Relaxed structures: P63mc MoN(10-10) on I4/mmm Gd2BiO2(001)

1 cell of MoN(10-10) on 2 of Gd2BiO2(001), with [1-210] along [1-10]; the film is strained by −2.6% and −4.2% in the plane and +3.9% along its normal. The learned potential PET-MAD placed the film on the substrate, for up to three pairs of terminations. DFT then relaxed up to 6 Å on each side of the interface, with the rest of the substrate held and the rest of the film rigid, and the same atoms of each slab alone.

The interface (4 Bi, 8 Gd, 24 Mo, 24 N and 8 O atoms), relaxed in r2SCAN+rVV10:
68
Lattice="3.8821 3.8821 0 -3.8821 3.8821 0 0 0 40.96" pbc="T T F"
Bi -0.009 3.882 6.629
Bi 3.873 3.882 6.629
Gd 1.93 1.942 9.093
Gd 1.93 5.824 9.093
O -0.009 1.942 10.197
O -1.95 3.883 10.197
O 1.932 3.883 10.197
O -0.009 5.825 10.197
Gd -0.011 3.885 11.275
Gd 3.871 3.885 11.275
Bi -1.941 1.941 13.476
Bi 1.941 1.941 13.476
Gd -3.873 3.874 15.725
Gd 0.025 3.857 15.731
O 0.033 1.924 16.887
O -1.928 3.873 16.855
O 1.959 3.85 16.885
O 0.009 5.81 16.856
Gd -1.934 1.934 17.941
Gd -1.905 5.788 18.013
N -0.688 4.551 19.982
N 1.364 6.38 20.166
Mo -0.484 2.632 20.873
Mo 1.235 4.346 20.872
Mo -2.57 4.386 21.066
Mo -0.519 6.434 21.073
N 3.225 4.524 21.802
N 1.348 2.513 21.855
N -1.477 3.403 22.63
N 0.453 5.341 22.64
Mo 0.403 7.348 23.334
Mo -1.541 5.391 23.378
Mo 0.4 3.454 23.606
Mo 2.361 5.389 23.619
N 0.477 1.447 24.401
N 2.414 3.386 24.382
N -0.624 4.482 25.162
N 1.281 6.466 25.15
Mo -0.609 2.477 25.909
Mo 1.387 4.469 25.885
Mo -2.495 4.47 26.203
Mo -0.609 6.36 26.179
N 1.279 2.591 26.962
N 3.234 4.495 26.966
N -1.469 3.37 27.729
N 0.48 5.317 27.692
Mo -1.506 5.4 28.474
Mo 0.383 7.305 28.471
Mo 0.435 3.459 28.772
Mo 2.324 5.363 28.777
N 0.453 1.449 29.523
N 2.415 3.379 29.552
N -0.666 4.525 30.277
N 1.305 6.427 30.272
Mo -0.567 2.538 31.096
Mo 1.325 4.412 31.073
Mo -2.548 4.39 31.301
Mo -0.53 6.395 31.321
N 1.343 2.506 32.046
N 3.233 4.508 32.072
N -1.526 3.444 32.873
N 0.481 5.329 32.867
Mo -1.49 5.451 33.633
Mo 0.416 3.32 33.694
Mo 0.365 7.288 33.652
Mo -1.391 1.529 33.772
N 2.311 3.491 34.448
N 0.49 1.444 34.475

The strained slab of P63mc MoN(10-10) alone (24 Mo and 24 N atoms), relaxed in r2SCAN+rVV10:
48
Lattice="3.8821 3.8821 0 -3.8821 3.8821 0 0 0 28" pbc="T T F"
N -0.602 4.457 6.859
N 1.436 6.299 6.898
Mo -0.468 2.559 7.569
Mo 1.295 4.323 7.581
Mo -2.521 4.302 7.733
Mo -0.447 6.376 7.739
N 1.422 2.429 8.5
N 3.281 4.458 8.501
N -1.426 3.338 9.304
N 0.51 5.286 9.317
Mo -1.485 5.328 10.046
Mo 0.458 7.289 10.033
Mo 0.46 3.389 10.261
Mo 2.413 5.331 10.276
N 0.53 1.384 11.077
N 2.471 3.325 11.057
N -0.57 4.419 11.834
N 1.336 6.403 11.834
Mo -0.556 2.415 12.577
Mo 1.44 4.407 12.553
Mo -0.556 6.298 12.847
Mo -2.442 4.408 12.872
N 1.332 2.529 13.631
N 3.287 4.433 13.634
N -1.416 3.308 14.397
N 0.533 5.255 14.361
Mo -1.453 5.338 15.142
Mo 0.436 7.243 15.139
Mo 0.488 3.397 15.44
Mo 2.377 5.301 15.445
N 0.506 1.387 16.191
N 2.468 3.317 16.221
N -0.613 4.463 16.945
N 1.358 6.365 16.941
Mo 1.378 4.35 17.742
Mo -0.514 2.476 17.765
Mo -2.495 4.328 17.969
Mo -0.477 6.333 17.99
N 1.396 2.444 18.714
N 3.286 4.446 18.74
N -1.473 3.382 19.542
N 0.534 5.267 19.535
Mo -1.437 5.389 20.301
Mo 0.418 7.226 20.32
Mo -1.338 1.467 20.44
Mo 0.469 3.258 20.363
N 0.543 1.382 21.143
N 2.364 3.429 21.116

The interface (4 Bi, 8 Gd, 24 Mo, 24 N and 8 O atoms), relaxed in r2SCAN+rVV10:
68
Lattice="3.8821 3.8821 0 -3.8821 3.8821 0 0 0 40.96" pbc="T T F"
Bi -0.009 3.882 6.628
Bi 3.873 3.882 6.628
Gd 1.93 1.942 9.091
Gd 1.93 5.824 9.091
O -0.009 1.942 10.195
O -1.95 3.883 10.195
O 1.932 3.883 10.195
O -0.009 5.825 10.195
Gd -0.011 3.885 11.274
Gd 3.871 3.885 11.274
Bi -1.941 1.941 13.474
Bi 1.941 1.941 13.474
Gd -0.027 0.031 15.727
Gd -0.006 3.896 15.721
O -1.954 3.898 16.847
O -0.034 1.964 16.882
O 1.924 3.92 16.888
O -0.008 5.843 16.852
Gd 1.934 1.951 17.935
Gd -1.977 1.988 18.008
N -3.206 3.275 19.971
N -1.37 5.324 20.163
Mo 0.475 1.312 20.867
Mo 2.638 3.476 20.86
Mo -1.335 3.434 21.067
Mo 0.522 5.279 21.062
N 0.641 3.307 21.78
N -1.355 1.423 21.857
N -2.414 4.411 22.627
N -0.481 6.379 22.632
Mo -0.406 4.369 23.323
Mo -2.376 2.424 23.372
Mo -0.407 0.502 23.609
Mo 1.489 2.422 23.6
N -0.497 2.51 24.389
N 1.45 4.43 24.383
N -1.306 5.256 25.119
N -3.261 3.334 25.178
Mo 0.592 1.462 25.89
Mo 2.481 3.366 25.886
Mo -1.349 3.403 26.188
Mo 0.539 5.306 26.192
N -1.313 1.374 26.935
N 0.637 3.32 26.972
N -2.445 4.476 27.701
N -0.49 6.379 27.699
Mo -2.338 2.471 28.458
Mo -0.452 4.362 28.482
Mo -0.452 0.481 28.752
Mo 1.544 2.472 28.776
N -0.467 2.482 29.531
N 1.44 4.467 29.528
N -3.244 3.327 30.258
N -1.307 5.267 30.275
Mo 2.521 3.4 31.05
Mo 0.574 1.43 31.095
Mo -1.385 3.401 31.296
Mo 0.556 5.356 31.312
N -1.328 1.409 32.064
N 0.611 3.347 32.055
N -2.37 4.389 32.868
N -0.491 6.397 32.851
Mo -0.372 4.434 33.619
Mo 1.47 6.277 33.625
Mo -0.414 0.647 33.74
Mo 1.379 2.441 33.733
N 1.551 4.349 34.448
N -0.506 2.528 34.473

The strained slab of P63mc MoN(10-10) alone (24 Mo and 24 N atoms), relaxed in r2SCAN+rVV10:
48
Lattice="3.8821 3.8821 0 -3.8821 3.8821 0 0 0 28" pbc="T T F"
N -3.294 3.359 6.845
N -1.449 5.394 6.895
Mo 0.45 1.371 7.569
Mo 2.572 3.491 7.568
Mo -1.376 3.512 7.726
Mo 0.437 5.328 7.735
N -1.433 1.496 8.506
N 0.585 3.357 8.482
N -2.469 4.47 9.304
N -0.529 6.414 9.304
Mo -2.421 2.484 10.042
Mo -0.468 4.408 10.021
Mo -0.478 0.541 10.269
Mo 1.455 2.485 10.26
N -0.542 2.553 11.064
N 1.392 4.483 11.06
N -1.359 5.303 11.806
N -3.316 3.38 11.853
Mo 0.54 1.507 12.56
Mo 2.43 3.412 12.557
Mo -1.4 3.448 12.858
Mo 0.488 5.352 12.863
N -1.364 1.419 13.605
N 0.586 3.365 13.643
N -2.496 4.521 14.371
N -0.542 6.424 14.369
Mo -2.39 2.517 15.129
Mo -0.503 4.407 15.152
Mo -0.503 0.526 15.422
Mo 1.493 2.518 15.447
N -0.519 2.528 16.201
N 1.389 4.513 16.199
N -3.295 3.372 16.928
N -1.358 5.313 16.946
Mo 2.469 3.446 17.72
Mo 0.522 1.475 17.765
Mo -1.436 3.446 17.966
Mo 0.504 5.401 17.983
N -1.379 1.455 18.734
N 0.56 3.392 18.725
N -2.421 4.434 19.539
N -0.542 6.442 19.521
Mo -0.423 4.48 20.289
Mo 1.419 6.322 20.295
Mo -0.466 0.693 20.41
Mo 1.328 2.486 20.404
N -0.557 2.573 21.143
N 1.5 4.395 21.118

The interface (4 Bi, 8 Gd, 24 Mo, 24 N and 8 O atoms), relaxed in r2SCAN+rVV10:
68
Lattice="3.8821 3.8821 0 -3.8821 3.8821 0 0 0 40.32" pbc="T T F"
Gd -1.943 1.944 6.539
Gd 1.939 1.944 6.539
O -0.002 1.944 7.49
O -1.942 3.884 7.493
O 1.94 3.884 7.493
O -0.002 5.827 7.49
Gd -0.004 3.884 8.713
Gd 3.878 3.884 8.713
Bi -1.941 1.941 10.763
Bi 1.941 1.941 10.763
Gd -0.006 3.882 12.869
Gd 0.002 7.758 12.876
O -0.005 1.94 14.041
O 1.936 3.882 14.037
O -1.941 3.877 14.067
O 0.001 5.817 14.063
Gd 1.936 1.945 15.122
Gd 1.94 5.817 15.139
Bi 3.533 4.196 17.481
Bi 0.476 3.358 17.632
N -1.89 3.989 19.703
N 0.196 5.775 19.671
Mo -1.756 5.946 20.31
Mo 0.022 7.741 20.268
Mo 0.035 3.903 20.445
Mo -1.808 2.089 20.529
N 0.191 1.906 21.256
N 2.06 3.929 21.282
N -0.958 5 22.05
N -2.84 2.991 22.091
Mo -0.819 3.005 22.789
Mo 1.022 4.864 22.804
Mo -2.85 4.879 23.049
Mo -0.839 6.876 23.086
N -0.952 1.12 23.834
N 1.017 3.015 23.844
N -1.747 3.862 24.574
N 0.179 5.815 24.626
Mo -3.732 3.946 25.346
Mo -1.842 5.851 25.343
Mo -1.79 2.005 25.644
Mo 0.098 3.909 25.649
N 0.196 1.922 26.429
N 2.128 3.859 26.392
N -2.886 3.079 27.157
N -0.932 4.982 27.155
Mo -0.893 2.965 27.938
Mo 1.102 4.956 27.915
Mo -2.779 4.957 28.233
Mo -0.893 6.848 28.209
N -0.908 1.085 28.988
N 0.999 3.07 28.985
N -1.748 3.87 29.732
N 0.197 5.812 29.715
Mo -1.803 5.885 30.507
Mo -3.75 3.914 30.551
Mo -1.826 2.004 30.753
Mo 0.115 3.959 30.769
N 0.17 1.95 31.512
N 2.113 3.894 31.52
N -2.811 2.992 32.325
N -0.932 5 32.308
Mo -0.813 3.037 33.076
Mo 1.029 4.88 33.081
Mo 0.938 1.044 33.19
Mo 3.027 3.132 33.197
N -0.947 1.13 33.93
N 1.11 2.952 33.904
